Relaxed structures from a DFT study of C on Si's site at the perfect 60° dislocation in Si (Fd-3m)

They can include metastable forms and reference structures, such as a clean host or a free molecule. Learned potentials proposed many of the starting structures, and made any amorphous part.

The defect in the dipole's cell (CSi575, charge -2), relaxed in r2SCAN:
576
Lattice="18.2425 -18.9558 -1.0481 21.6862 18.9558 0.6063 0 0 15.3992" pbc="T T T"
Si 23.92 -0.379 -0.194
Si 26.084 0.468 -0.23
Si 17.629 -2.761 -0.062
Si 19.826 -16.202 0.006
Si 22.107 -15.393 0.019
Si 20.059 -6.714 0.048
Si 22.272 -5.91 0.047
Si 15.478 -3.598 0.005
Si 22.127 -3.544 -0.036
Si 24.339 -2.72 -0.015
Si 15.467 -15.441 0.059
Si 15.636 -13.09 0.13
Si 22.28 -13.027 0.068
Si 17.843 -12.252 0.084
Si 24.55 -12.26 0.109
Si 17.895 -9.891 0.103
Si 24.601 -9.865 0.106
Si 20.106 -9.078 0.079
Si 13.499 -6.837 0.143
Si 26.851 -6.634 0.119
Si 15.641 -5.952 0.085
Si 29.101 -3.294 0.133
Si 11.29 -3.179 0.142
Si 13.54 -9.157 0.173
Si 26.852 -9.061 0.164
Si 29.096 -5.746 0.184
Si 11.342 -9.893 0.339
Si 10.884 -0.93 0.329
Si 31.49 -2.599 0.358
Si 31.956 -0.229 0.388
Si 9.123 -6.146 0.48
Si 38.778 -0.431 0.51
Si 34.345 0.416 0.478
Si 6.906 -6.786 0.601
Si 9.134 -3.858 0.586
Si 34.926 2.721 0.715
Si 4.971 -2.742 0.754
Si 30.815 3.824 0.89
Si 33.027 6.754 0.878
Si 5.417 -0.406 0.967
Si 7.694 0.314 1.036
Si 1.126 0.415 0.971
Si 30.813 6.111 1.006
Si 8.396 2.623 1.131
Si 28.598 9.862 1.136
Si 28.689 3.066 1.272
Si 10.839 3.292 1.34
Si 10.842 5.747 1.294
Si 26.464 6.772 1.301
Si 13.086 9.062 1.314
Si 26.408 9.101 1.288
Si 24.293 13.065 1.345
Si 17.679 5.91 1.43
Si 24.305 5.932 1.388
Si 13.094 6.636 1.358
Si 19.891 6.707 1.426
Si 19.835 9.07 1.397
Si 15.339 9.863 1.373
Si 22.047 9.874 1.371
Si 22.087 12.234 1.392
Si 15.382 12.259 1.371
Si 17.654 13.02 1.411
Si 24.439 15.418 1.416
Si 29.126 0.839 1.548
Si 15.625 2.724 1.493
Si 22.32 2.746 1.535
Si 17.835 3.545 1.51
Si 24.467 3.583 1.469
Si 17.813 15.387 1.459
Si 20.095 16.185 1.473
Si 13.975 -0.459 1.672
Si 20.568 -0.407 1.716
Si 16.115 0.387 1.66
Si 22.754 0.407 1.713
Si 27.193 -0.328 1.773
Si 18.753 -15.402 1.939
Si 18.765 -3.563 1.878
Si 25.549 -3.501 1.947
Si 14.373 -2.81 1.924
Si 20.952 -2.756 1.866
Si 16.515 -16.248 1.959
Si 18.933 -13.042 1.998
Si 21.17 -12.234 1.994
Si 21.224 -9.867 2.004
Si 16.801 -9.097 2.034
Si 23.46 -9.075 2.021
Si 16.743 -6.743 2.01
Si 23.424 -6.696 1.985
Si 18.928 -5.923 1.965
Si 25.658 -5.883 2.024
Si 12.359 -3.908 2.046
Si 27.791 -2.633 2.006
Si 14.587 -12.264 2.067
Si 14.618 -9.927 2.094
Si 27.976 -9.913 2.108
Si 30.229 -6.613 2.133
Si 12.433 -6.191 2.121
Si 32.512 -5.866 2.239
Si 10.237 -9.169 2.303
Si 32.627 -3.475 2.271
Si 34.966 -2.755 2.341
Si 10.227 -6.867 2.365
Si 35.428 -0.418 2.388
Si 37.719 0.377 2.432
Si 31.243 0.697 2.449
Si 5.857 -5.961 2.549
Si 8.113 -2.95 2.547
Si 5.923 -3.632 2.647
Si 33.977 3.612 2.675
Si 10.837 -0.897 2.776
Si 31.774 2.953 2.778
Si 34.068 5.942 2.776
Si 2.173 -0.398 2.896
Si 4.458 0.414 2.934
Si 8.556 -0.666 2.957
Si 4.952 2.748 2.991
Si 29.72 6.822 2.975
Si 29.697 9.126 3.034
Si 7.295 3.473 3.058
Si 7.422 5.864 3.091
Si 27.562 6.016 3.22
Si 9.709 6.606 3.195
Si 11.963 9.909 3.22
Si 25.316 9.917 3.209
Si 12.148 2.624 3.32
Si 27.676 3.682 3.305
Si 14.286 5.876 3.304
Si 16.521 6.69 3.342
Si 23.198 6.726 3.311
Si 16.479 9.07 3.306
Si 23.137 9.079 3.289
Si 18.717 9.857 3.322
Si 18.763 12.225 3.332
Si 25.34 12.249 3.25
Si 21.002 13.027 3.327
Si 25.576 2.784 3.401
Si 14.396 3.493 3.382
Si 21.181 3.555 3.439
Si 21.013 5.914 3.356
Si 21.171 15.387 3.386
Si 23.412 16.221 3.369
Si 12.686 0.304 3.499
Si 18.998 2.747 3.457
Si 17.232 -0.421 3.625
Si 19.4 0.401 3.614
Si 23.916 -0.394 3.686
Si 26.082 0.47 3.686
Si 15.49 -3.601 3.85
Si 22.113 -3.552 3.816
Si 17.638 -2.765 3.794
Si 24.327 -2.74 3.84
Si 19.822 -16.2 3.854
Si 15.482 -15.439 3.903
Si 22.101 -15.389 3.867
Si 22.276 -13.024 3.917
Si 17.849 -12.253 3.934
Si 20.105 -9.082 3.928
Si 20.054 -6.717 3.896
Si 15.643 -5.956 3.94
Si 22.266 -5.919 3.897
Si 11.213 -2.999 3.856
Si 15.641 -13.083 3.972
Si 24.547 -12.259 3.957
Si 17.894 -9.892 3.953
Si 24.597 -9.868 3.955
Si 26.852 -9.07 4.016
Si 13.513 -6.872 4.048
Si 26.844 -6.646 3.972
Si 29.096 -5.761 4.035
Si 29.088 -3.313 3.99
Si 13.548 -9.184 4.053
Si 11.341 -9.907 4.196
Si 31.521 -2.654 4.206
Si 9.132 -6.098 4.317
Si 38.772 -0.432 4.35
Si 32.157 -0.342 4.309
Si 6.916 -6.756 4.443
Si 9.126 -3.798 4.411
Si 34.456 0.395 4.354
Si 4.995 -2.743 4.62
Si 34.943 2.729 4.566
Si 33.023 6.74 4.737
Si 1.103 0.42 4.808
Si 30.811 3.791 4.776
Si 5.514 -0.417 4.858
Si 30.806 6.087 4.866
Si 7.862 0.293 4.973
Si 8.427 2.629 4.992
Si 28.6 9.89 4.981
Si 10.847 5.751 5.148
Si 26.436 6.841 5.112
Si 26.397 9.155 5.115
Si 10.853 3.299 5.198
Si 24.303 5.937 5.231
Si 13.097 6.638 5.209
Si 13.087 9.063 5.164
Si 19.835 9.07 5.248
Si 15.341 9.863 5.222
Si 22.047 9.878 5.222
Si 22.088 12.238 5.244
Si 15.384 12.256 5.22
Si 24.3 13.057 5.203
Si 15.613 2.725 5.34
Si 28.724 2.969 5.286
Si 24.463 3.581 5.314
Si 17.676 5.907 5.281
Si 19.89 6.705 5.278
Si 17.655 13.017 5.259
Si 17.818 15.383 5.306
Si 24.455 15.416 5.277
Si 20.095 16.184 5.32
Si 22.311 2.752 5.375
Si 17.829 3.539 5.362
Si 13.846 -0.502 5.495
Si 16.016 0.376 5.495
Si 20.549 -0.412 5.559
Si 22.711 0.409 5.553
Si 18.763 -3.569 5.734
Si 20.946 -2.759 5.72
Si 27.252 -0.321 5.675
Si 16.523 -16.24 5.815
Si 18.76 -15.403 5.795
Si 21.172 -12.236 5.847
Si 23.421 -6.7 5.837
Si 18.932 -5.928 5.818
Si 12.288 -3.738 5.81
Si 25.544 -3.504 5.799
Si 14.377 -2.812 5.762
Si 18.935 -13.043 5.852
Si 14.603 -12.281 5.923
Si 21.222 -9.868 5.856
Si 16.805 -9.097 5.887
Si 23.46 -9.079 5.873
Si 16.749 -6.742 5.862
Si 12.386 -6.064 5.938
Si 25.655 -5.886 5.877
Si 27.791 -2.638 5.864
Si 14.634 -9.953 5.955
Si 27.976 -9.914 5.961
Si 30.23 -6.615 5.989
Si 10.241 -9.146 6.144
Si 32.518 -5.88 6.096
Si 32.642 -3.495 6.137
Si 10.219 -6.843 6.204
Si 34.983 -2.766 6.195
Si 35.493 -0.435 6.272
Si 37.763 0.379 6.299
Si 31.387 0.651 6.263
Si 5.873 -5.953 6.404
Si 8.174 -2.949 6.421
Si 29.104 0.879 6.383
Si 5.966 -3.621 6.511
Si 34.013 3.617 6.535
Si 31.824 2.939 6.637
Si 34.082 5.945 6.63
Si 2.141 -0.394 6.725
Si 4.411 0.425 6.744
Si 4.947 2.752 6.834
Si 29.712 6.849 6.816
Si 8.756 -0.722 6.915
Si 7.293 3.485 6.899
Si 7.419 5.871 6.937
Si 29.701 9.15 6.875
Si 27.507 6.167 7.045
Si 9.708 6.609 7.045
Si 27.582 3.885 7.094
Si 23.141 9.083 7.139
Si 11.963 9.907 7.072
Si 25.328 9.903 7.078
Si 25.355 12.243 7.11
Si 12.15 2.594 7.179
Si 25.566 2.793 7.245
Si 14.393 3.483 7.236
Si 14.283 5.869 7.157
Si 21.019 5.914 7.208
Si 16.518 6.686 7.193
Si 23.204 6.73 7.16
Si 16.477 9.067 7.156
Si 18.715 9.856 7.172
Si 18.76 12.225 7.183
Si 20.997 13.026 7.178
Si 21.162 15.386 7.236
Si 23.397 16.223 7.211
Si 19.001 2.748 7.307
Si 21.187 3.554 7.292
Si 17.224 -0.417 7.448
Si 12.75 0.278 7.425
Si 23.83 -0.396 7.517
Si 19.401 0.401 7.458
Si 25.971 0.444 7.506
Si 17.629 -2.76 7.64
Si 19.827 -16.203 7.712
Si 22.108 -15.396 7.723
Si 22.265 -5.919 7.749
Si 15.478 -3.597 7.706
Si 22.112 -3.554 7.668
Si 24.321 -2.733 7.689
Si 15.494 -15.44 7.767
Si 15.645 -13.088 7.835
Si 22.279 -13.029 7.771
Si 17.85 -12.252 7.788
Si 24.55 -12.263 7.811
Si 17.895 -9.892 7.806
Si 24.598 -9.869 7.809
Si 20.105 -9.082 7.781
Si 13.5 -6.834 7.844
Si 20.053 -6.719 7.75
Si 26.847 -6.642 7.824
Si 15.643 -5.95 7.786
Si 29.099 -3.299 7.846
Si 11.29 -3.177 7.842
Si 13.543 -9.153 7.874
Si 26.853 -9.068 7.868
Si 29.098 -5.753 7.889
Si 11.344 -9.884 8.04
Si 10.884 -0.927 8.027
Si 31.539 -2.635 8.055
Si 9.122 -6.142 8.18
Si 38.786 -0.432 8.232
Si 32.229 -0.326 8.182
Si 34.504 0.389 8.225
Si 6.905 -6.779 8.3
Si 9.134 -3.855 8.286
Si 34.961 2.723 8.427
Si 4.97 -2.742 8.455
Si 30.804 3.839 8.593
Si 33.031 6.765 8.578
Si 5.412 -0.405 8.666
Si 7.691 0.314 8.735
Si 1.13 0.413 8.682
Si 30.816 6.125 8.699
Si 29.057 0.916 8.83
Si 8.394 2.622 8.832
Si 28.593 9.871 8.836
Si 28.643 3.164 8.999
Si 10.838 3.291 9.04
Si 10.841 5.746 8.995
Si 26.447 6.805 9.03
Si 13.087 9.06 9.016
Si 26.399 9.125 9.001
Si 24.293 13.063 9.046
Si 17.679 5.912 9.13
Si 24.299 5.938 9.085
Si 13.094 6.635 9.059
Si 19.892 6.708 9.127
Si 19.835 9.071 9.097
Si 15.342 9.858 9.075
Si 22.047 9.876 9.072
Si 15.387 12.25 9.078
Si 22.086 12.236 9.092
Si 17.657 13.016 9.115
Si 24.437 15.418 9.117
Si 15.626 2.725 9.194
Si 22.317 2.75 9.233
Si 17.835 3.546 9.212
Si 24.464 3.589 9.164
Si 17.822 15.382 9.17
Si 20.101 16.184 9.179
Si 13.975 -0.458 9.374
Si 20.557 -0.406 9.43
Si 16.115 0.387 9.364
Si 22.737 0.412 9.441
Si 27.192 -0.273 9.46
Si 18.759 -15.401 9.648
Si 18.764 -3.563 9.581
Si 25.557 -3.481 9.648
Si 14.373 -2.809 9.626
Si 20.95 -2.754 9.573
Si 16.522 -16.247 9.676
Si 18.936 -13.041 9.703
Si 21.172 -12.232 9.697
Si 21.226 -9.864 9.706
Si 16.799 -9.099 9.736
Si 23.463 -9.07 9.723
Si 16.742 -6.744 9.712
Si 23.428 -6.689 9.687
Si 18.927 -5.924 9.668
Si 25.662 -5.869 9.725
Si 12.358 -3.906 9.746
Si 27.797 -2.589 9.707
Si 14.58 -12.27 9.767
Si 14.615 -9.931 9.795
Si 27.976 -9.913 9.813
Si 30.229 -6.612 9.841
Si 12.432 -6.189 9.821
Si 32.515 -5.876 9.948
Si 10.236 -9.166 10.003
Si 32.631 -3.489 9.993
Si 31.151 0.698 9.994
Si 10.226 -6.865 10.065
Si 34.97 -2.763 10.051
Si 8.112 -2.95 10.247
Si 35.456 -0.43 10.171
Si 37.736 0.375 10.171
Si 5.856 -5.96 10.251
Si 5.923 -3.632 10.347
Si 33.962 3.6 10.365
Si 10.836 -0.896 10.474
Si 31.757 2.926 10.459
Si 34.06 5.932 10.472
Si 2.175 -0.399 10.605
Si 4.46 0.413 10.64
Si 8.555 -0.665 10.656
Si 4.952 2.747 10.695
Si 29.716 6.833 10.668
Si 29.695 9.133 10.73
Si 7.296 3.472 10.76
Si 7.422 5.863 10.793
Si 27.562 6.023 10.932
Si 9.709 6.606 10.897
Si 11.963 9.909 10.922
Si 25.314 9.923 10.925
Si 12.148 2.624 11.02
Si 27.682 3.696 11.048
Si 14.286 5.875 11.005
Si 16.521 6.689 11.044
Si 23.198 6.725 11.015
Si 16.48 9.069 11.011
Si 23.137 9.079 10.99
Si 18.718 9.856 11.024
Si 18.764 12.224 11.037
Si 25.338 12.253 10.958
Si 21.003 13.026 11.031
Si 25.577 2.803 11.092
Si 14.397 3.492 11.082
Si 21.185 3.556 11.143
Si 21.013 5.914 11.059
Si 21.171 15.386 11.094
Si 23.412 16.22 11.073
Si 12.684 0.304 11.2
Si 19.001 2.748 11.159
Si 17.232 -0.422 11.332
Si 19.399 0.402 11.326
Si 23.974 -0.361 11.39
Si 26.151 0.514 11.417
Si 22.131 -3.536 11.518
Si 17.637 -2.766 11.496
Si 24.347 -2.708 11.544
Si 19.826 -16.198 11.561
Si 15.46 -15.443 11.606
Si 22.104 -15.385 11.571
Si 22.279 -13.021 11.62
Si 17.843 -12.254 11.636
Si 20.107 -9.077 11.629
Si 20.061 -6.711 11.598
Si 15.639 -5.96 11.641
Si 22.275 -5.904 11.598
Si 15.489 -3.604 11.551
Si 11.212 -2.998 11.555
Si 15.632 -13.087 11.674
Si 24.549 -12.254 11.658
Si 17.895 -9.891 11.654
Si 24.601 -9.861 11.657
Si 26.853 -9.06 11.717
Si 13.509 -6.878 11.748
Si 26.85 -6.632 11.673
Si 29.093 -5.744 11.736
Si 29.095 -3.293 11.691
Si 13.539 -9.192 11.752
Si 11.333 -9.921 11.893
Si 31.492 -2.622 11.89
Si 9.131 -6.098 12.018
Si 31.934 -0.265 12.008
Si 6.916 -6.758 12.144
Si 9.126 -3.798 12.111
Si 38.78 -0.435 12.079
Si 34.324 0.407 12.06
Si 4.997 -2.744 12.321
Si 34.914 2.717 12.263
Si 30.775 3.776 12.447
Si 33.005 6.723 12.431
Si 1.109 0.422 12.521
Si 5.52 -0.419 12.559
Si 30.786 6.072 12.555
Si 7.865 0.293 12.674
Si 8.429 2.628 12.692
Si 28.601 9.887 12.683
Si 10.848 5.751 12.849
Si 26.447 6.828 12.83
Si 26.402 9.144 12.826
Si 28.759 2.77 12.94
Si 10.854 3.299 12.898
Si 24.308 5.935 12.933
Si 13.097 6.637 12.909
Si 13.088 9.062 12.865
Si 15.34 9.863 12.926
Si 22.048 9.874 12.924
Si 22.089 12.234 12.946
Si 15.383 12.257 12.93
Si 24.3 13.059 12.908
Si 15.614 2.724 13.041
Si 24.47 3.581 13.017
Si 17.676 5.906 12.982
Si 19.89 6.703 12.98
Si 19.835 9.068 12.95
Si 17.654 13.015 12.964
Si 17.813 15.38 13.019
Si 24.456 15.416 12.981
Si 20.092 16.182 13.027
Si 22.32 2.754 13.079
Si 17.831 3.538 13.063
Si 13.843 -0.504 13.195
Si 16.012 0.375 13.197
Si 20.578 -0.407 13.262
Si 22.749 0.414 13.257
Si 18.768 -3.568 13.433
Si 20.953 -2.755 13.42
Si 27.568 -0.058 13.372
C 29.067 1.001 13.41
Si 16.507 -16.242 13.514
Si 18.751 -15.401 13.494
Si 21.174 -12.226 13.546
Si 23.45 -6.661 13.535
Si 18.932 -5.928 13.517
Si 12.286 -3.741 13.509
Si 25.612 -3.405 13.498
Si 14.374 -2.814 13.462
Si 18.935 -13.039 13.551
Si 14.578 -12.296 13.62
Si 21.233 -9.853 13.555
Si 16.797 -9.103 13.585
Si 23.474 -9.052 13.572
Si 16.748 -6.745 13.561
Si 12.383 -6.068 13.637
Si 25.69 -5.818 13.574
Si 27.876 -2.476 13.561
Si 14.624 -9.965 13.653
Si 27.977 -9.91 13.66
Si 30.228 -6.608 13.686
Si 10.238 -9.156 13.843
Si 32.509 -5.855 13.795
Si 32.61 -3.458 13.835
Si 10.217 -6.851 13.903
Si 34.957 -2.75 13.894
Si 30.844 0.732 13.879
Si 35.412 -0.412 13.963
Si 37.712 0.38 13.997
Si 5.875 -5.956 14.106
Si 8.174 -2.949 14.121
Si 5.968 -3.624 14.212
Si 33.948 3.579 14.221
Si 31.746 2.891 14.32
Si 34.053 5.914 14.324
Si 2.153 -0.394 14.428
Si 4.419 0.425 14.446
Si 4.952 2.753 14.535
Si 29.714 6.833 14.516
Si 8.757 -0.723 14.615
Si 7.296 3.487 14.599
Si 7.422 5.873 14.637
Si 29.699 9.135 14.575
Si 27.632 3.768 14.749
Si 27.537 6.074 14.731
Si 9.709 6.612 14.744
Si 23.144 9.079 14.841
Si 11.964 9.913 14.769
Si 25.331 9.901 14.779
Si 25.357 12.241 14.812
Si 12.15 2.593 14.879
Si 14.393 3.482 14.935
Si 14.283 5.868 14.856
Si 21.021 5.912 14.909
Si 16.517 6.685 14.893
Si 23.207 6.725 14.862
Si 16.476 9.065 14.858
Si 18.714 9.854 14.873
Si 18.76 12.221 14.885
Si 20.998 13.023 14.879
Si 21.163 15.382 14.937
Si 23.397 16.225 14.912
Si 19.005 2.747 15.008
Si 25.572 2.791 14.956
Si 21.191 3.553 14.992
Si 17.228 -0.418 15.144
Si 12.748 0.277 15.124
Si 19.407 0.4 15.151
